Relaxed surfaces of Ti2Zn (I4/mmm)

Miller indices refer to the conventional cell with roughly a = 3.0 Å, c = 10.6 Å. A slab's termination, or an adsorbate's site, needn't be the most stable one. Unless it was free, the lattice is the bulk crystal's, which may come from another functional.

A (103) slab (8 Ti and 4 Zn atoms), relaxed in r2SCAN with the first 6 atoms held:
12
Lattice="3.0232 0 0 -1.5116 6.9579 0 0 0 21.6206" pbc="T T F"
Ti 0 3.342 9.643
Zn 1.512 1.047 9.664
Ti 1.512 5.71 9.685
Ti 0 1.371 11.936
Ti 1.512 3.739 11.978
Zn 0 6.034 11.957
Ti 0 0.586 7.411
Zn 1.512 2.854 7.378
Ti 0 5.207 7.426
Ti 1.512 1.874 14.194
Zn 0 4.227 14.243
Ti 1.512 6.495 14.209

A (103) slab (8 Ti and 4 Zn atoms), relaxed in r2SCAN with the first 6 atoms held:
12
Lattice="3.0232 0 0 -1.5116 6.9579 0 0 0 21.6206" pbc="T T F"
Zn 1.512 2.854 6.128
Ti 0 0.586 6.161
Ti 0 5.207 6.176
Zn 1.512 1.047 8.414
Ti 0 3.342 8.393
Ti 1.512 5.71 8.435
Ti 0 1.174 10.654
Ti 1.512 3.542 10.717
Zn 0 5.83 10.738
Ti 1.512 1.696 12.917
Zn 0 4.054 12.991
Ti 1.512 6.329 12.968

A (103) slab with S added as an adsorbate (1 S, 16 Ti and 8 Zn atoms), relaxed in r2SCAN with the first 12 atoms held:
25
Lattice="6.0464 0 0 -1.5116 6.9579 0 0 0 21.6206" pbc="T T F"
Zn 1.512 2.854 6.128
Zn 4.535 2.854 6.128
Ti 0 0.586 6.161
Ti 3.023 0.586 6.161
Ti 0 5.207 6.176
Ti 3.023 5.207 6.176
Zn 1.512 1.047 8.414
Zn 4.535 1.047 8.414
Ti 0 3.342 8.393
Ti 3.023 3.342 8.393
Ti 1.512 5.71 8.435
Ti 4.535 5.71 8.435
Ti 0.02 1.223 10.696
Ti 3.006 1.183 10.689
Ti 4.515 3.55 10.673
Ti 1.532 3.595 10.685
Zn -0.021 5.849 10.739
Zn 3.045 5.88 10.739
Ti 4.517 1.754 12.898
Zn -0.048 4.063 12.854
Ti 1.542 1.895 12.999
Zn 3.089 4.107 12.97
Ti 1.561 6.278 12.995
Ti 4.493 6.337 12.981
S 1.515 0.158 14.601

A (103) slab with S added as an adsorbate (1 S, 16 Ti and 8 Zn atoms), relaxed in r2SCAN with the first 12 atoms held:
25
Lattice="6.0464 0 0 -1.5116 6.9579 0 0 0 21.6206" pbc="T T F"
Zn 1.512 2.854 6.128
Zn 4.535 2.854 6.128
Ti 0 0.586 6.161
Ti 3.023 0.586 6.161
Ti 0 5.207 6.176
Ti 3.023 5.207 6.176
Zn 1.512 1.047 8.414
Zn 4.535 1.047 8.414
Ti 0 3.342 8.393
Ti 3.023 3.342 8.393
Ti 1.512 5.71 8.435
Ti 4.535 5.71 8.435
Ti 0.001 1.239 10.655
Ti 3.019 1.239 10.695
Ti 1.509 3.592 10.705
Ti 4.538 3.595 10.701
Zn 0.032 5.89 10.738
Zn 2.992 5.897 10.733
Zn 3.028 4.034 12.898
Ti 4.541 6.281 12.912
Ti 1.463 1.662 13.005
Ti 4.577 1.674 13.008
Zn -0.007 4.012 12.959
Ti 1.504 6.272 13.1
S 3.029 0.99 14.723
